Relaxed crystal structures

Na2MnP5O15 (P21/m), relaxed in r2SCAN+U:
{"group": "P2_1/m", "cell": {"a": 5.203, "b": 13.521, "c": 8.77, "beta": 103.52}, "sites": [["Na", "4f", 0.424, 0.1097, 0.3714], ["Mn", "2a", 0, 0, 0], ["P", "2e", 0.9552, 0.25, 0.4937], ["P", "4f", 0.1502, 0.0777, 0.6895], ["P", "4f", 0.481, 0.6401, 0.0128], ["O", "2e", 0.2153, 0.25, 0.4525], ["O", "2e", 0.4927, 0.25, 0.0419], ["O", "2e", 0.7038, 0.25, 0.3735], ["O", "4f", 0.0097, 0.0112, 0.7832], ["O", "4f", 0.0607, 0.6582, 0.3881], ["O", "4f", 0.1935, 0.6224, 0.0086], ["O", "4f", 0.2844, 0.0296, 0.5789], ["O", "4f", 0.3601, 0.1442, 0.8104], ["O", "4f", 0.3844, 0.0763, 0.0835]]}

Mn2O3 (Pbca), relaxed in HSE06:
{"group": "Pbca", "cell": {"a": 9.41, "b": 9.464, "c": 9.368}, "sites": [["Mn", "4a", 0, 0, 0], ["Mn", "4b", 0.5, 0.5, 0.5], ["Mn", "8c", 0.2872, -0.0024, 0.2441], ["Mn", "8c", 0.2592, 0.2856, -0.0087], ["Mn", "8c", 0.0153, 0.2439, 0.2827], ["O", "8c", 0.1415, 0.1524, 0.9047], ["O", "8c", 0.1456, 0.9197, 0.1182], ["O", "8c", 0.927, 0.1212, 0.1509], ["O", "8c", 0.6179, 0.6488, 0.4213], ["O", "8c", 0.6578, 0.4119, 0.64], ["O", "8c", 0.4162, 0.6255, 0.6399]]}

NaMn6O8(PO4) (I41/acd), relaxed in r2SCAN+U:
{"group": "I4_1/acd", "origin": 2, "cell": {"a": 9.436, "c": 18.868}, "sites": [["Na", "8b", 0, 0.25, 0.125], ["Mn", "16c", 0, 0, 0], ["Mn", "16e", 0.25, 0.2294, 0], ["Mn", "16f", 0.2381, 0.4881, 0.125], ["P", "8a", 0, 0.25, 0.375], ["O", "32g", 0.1462, 0.875, 0.95], ["O", "32g", 0.1455, 0.083, 0.0552], ["O", "32g", 0.0865, 0.1501, 0.9215]]}

NaMn6O8(PO4) (I41/acd), relaxed in HSE06:
{"group": "I4_1/acd", "origin": 2, "cell": {"a": 9.396, "c": 18.791}, "sites": [["Na", "8b", 0, 0.25, 0.125], ["Mn", "16c", 0, 0, 0], ["Mn", "16e", 0.25, 0.2297, 0], ["Mn", "16f", 0.2385, 0.4885, 0.125], ["P", "8a", 0, 0.25, 0.375], ["O", "32g", 0.1472, 0.8753, 0.95], ["O", "32g", 0.1459, 0.0824, 0.0548], ["O", "32g", 0.0864, 0.1499, 0.9215]]}

Mn7O8(PO4) (I41/acd), relaxed in r2SCAN+U:
{"group": "I4_1/acd", "origin": 2, "cell": {"a": 9.505, "c": 18.979}, "sites": [["Mn", "8b", 0, 0.25, 0.125], ["Mn", "16c", 0, 0, 0], ["Mn", "16e", 0.0242, 0, 0.25], ["Mn", "16f", 0.2376, 0.4876, 0.125], ["P", "8a", 0, 0.25, 0.375], ["O", "32g", 0.085, 0.1496, 0.9213], ["O", "32g", 0.1177, 0.1085, 0.6972], ["O", "32g", 0.1451, 0.0827, 0.0562]]}

Mn13O16(PO4)2 (I4122), relaxed in r2SCAN+U:
{"group": "I4_122", "cell": {"a": 9.411, "c": 18.83}, "sites": [["Mn", "4a", 0, 0, 0], ["Mn", "16g", 0.0018, 0.7452, 0.8736], ["Mn", "8f", 0.975, 0.25, 0.125], ["Mn", "8f", 0.4783, 0.25, 0.125], ["Mn", "8d", 0.2391, 0.2391, 0], ["Mn", "8e", 0.7324, 0.2676, 0], ["P", "8c", 0, 0, 0.2496], ["O", "16g", 0.1453, 0.6235, 0.8256], ["O", "16g", 0.8586, 0.8831, 0.9277], ["O", "16g", 0.1434, 0.8315, 0.9318], ["O", "16g", 0.8507, 0.6715, 0.8211], ["O", "16g", 0.086, 0.8994, 0.7971], ["O", "16g", 0.9143, 0.6011, 0.954]]}

Mn13O16(PO4)2 (I4122), relaxed in HSE06:
{"group": "I4_122", "cell": {"a": 9.369, "c": 18.743}, "sites": [["Mn", "4a", 0, 0, 0], ["Mn", "16g", 0.002, 0.745, 0.8734], ["Mn", "8f", 0.9753, 0.25, 0.125], ["Mn", "8f", 0.4786, 0.25, 0.125], ["Mn", "8d", 0.2396, 0.2396, 0], ["Mn", "8e", 0.7328, 0.2672, 0], ["P", "8c", 0, 0, 0.2497], ["O", "16g", 0.1465, 0.6241, 0.8256], ["O", "16g", 0.8565, 0.8821, 0.9272], ["O", "16g", 0.1443, 0.8311, 0.9311], ["O", "16g", 0.8507, 0.6715, 0.8213], ["O", "16g", 0.0858, 0.8991, 0.797], ["O", "16g", 0.9145, 0.6014, 0.9538]]}

Mn13O16(PO4)2 (I-4c2), relaxed in r2SCAN+U:
{"group": "I-4c2", "cell": {"a": 9.416, "c": 18.8}, "sites": [["Mn", "4a", 0, 0, 0.25], ["Mn", "16i", 0.0002, 0.7461, 0.6233], ["Mn", "16i", 0.9766, 0.2524, 0.8767], ["Mn", "8e", 0.7382, 0.7382, 0.25], ["Mn", "8h", 0.7328, 0.2328, 0], ["P", "4b", 0, 0, 0], ["P", "4c", 0, 0.5, 0.25], ["O", "16i", 0.8573, 0.8818, 0.6778], ["O", "16i", 0.1417, 0.8333, 0.6815], ["O", "16i", 0.1223, 0.356, 0.9239], ["O", "16i", 0.1731, 0.6508, 0.9294], ["O", "16i", 0.0848, 0.8987, 0.5467], ["O", "16i", 0.1005, 0.5868, 0.7964]]}

Mn13O16(PO4)2 (I212121), relaxed in r2SCAN+U:
{"group": "I2_12_12_1", "cell": {"a": 9.369, "b": 9.438, "c": 18.869}, "sites": [["Mn", "4c", 0, 0.25, 0.1287], ["Mn", "4c", 0, 0.25, 0.6271], ["Mn", "8d", -0.0024, 0.0025, 0.0019], ["Mn", "8d", 0.2585, 0.2547, 0.253], ["Mn", "4b", 0.25, 0.22, 0], ["Mn", "4b", 0.25, 0.7166, 0], ["Mn", "4a", 0.0322, 0, 0.25], ["Mn", "8d", 0.238, 0.4812, 0.1276], ["Mn", "8d", 0.7718, 0.5199, 0.8735], ["P", "4c", 0, 0.25, 0.3759], ["P", "4c", 0, 0.25, 0.8751], ["O", "8d", 0.1328, 0.8561, 0.9469], ["O", "8d", 0.1485, 0.0751, 0.0569], ["O", "8d", 0.0772, 0.1424, 0.924], ["O", "8d", 0.3831, 0.1286, 0.3099], ["O", "8d", 0.1789, 0.103, 0.1954], ["O", "8d", 0.0988, 0.1618, 0.3297], ["O", "8d", 0.8585, 0.1398, 0.0539], ["O", "8d", 0.8528, 0.927, 0.9468], ["O", "8d", 0.9148, 0.851, 0.0767], ["O", "8d", 0.6131, 0.8911, 0.6996], ["O", "8d", 0.8195, 0.8866, 0.816], ["O", "8d", 0.8885, 0.8266, 0.6682]]}

Mn13O16(PO4)2 (F222), relaxed in r2SCAN+U:
{"group": "F222", "cell": {"a": 13.251, "b": 13.508, "c": 18.67}, "sites": [["Mn", "4a", 0, 0, 0], ["Mn", "4b", 0, 0, 0.5], ["Mn", "4c", 0.25, 0.25, 0.25], ["Mn", "4d", 0.25, 0.25, 0.75], ["Mn", "16k", 0.3725, 0.3798, 0.8785], ["Mn", "16k", 0.3796, 0.124, 0.1229], ["Mn", "16k", 0.611, 0.6349, 0.1228], ["Mn", "16k", 0.3641, 0.8879, 0.1224], ["Mn", "8i", 0.25, 0.485, 0.25], ["Mn", "8f", 0, 0.2598, 0], ["Mn", "8j", 0.9871, 0.25, 0.25], ["P", "8g", 0, 0, 0.2476], ["P", "8h", 0.25, 0.25, 0.504], ["O", "16k", 0.3774, 0.2371, 0.8221], ["O", "16k", 0.0123, 0.6402, 0.0728], ["O", "16k", 0.8923, 0.01, 0.9229], ["O", "16k", 0.2387, 0.1169, 0.1746], ["O", "16k", 0.9863, 0.8422, 0.9315], ["O", "16k", 0.4032, 0.2395, 0.1807], ["O", "16k", 0.7613, 0.9114, 0.8201], ["O", "16k", 0.3743, 0.0092, 0.0689], ["O", "16k", 0.9895, 0.906, 0.7973], ["O", "16k", 0.3436, 0.2439, 0.0445], ["O", "16k", 0.7555, 0.8424, 0.9497], ["O", "16k", 0.4059, 0.0109, 0.2062]]}
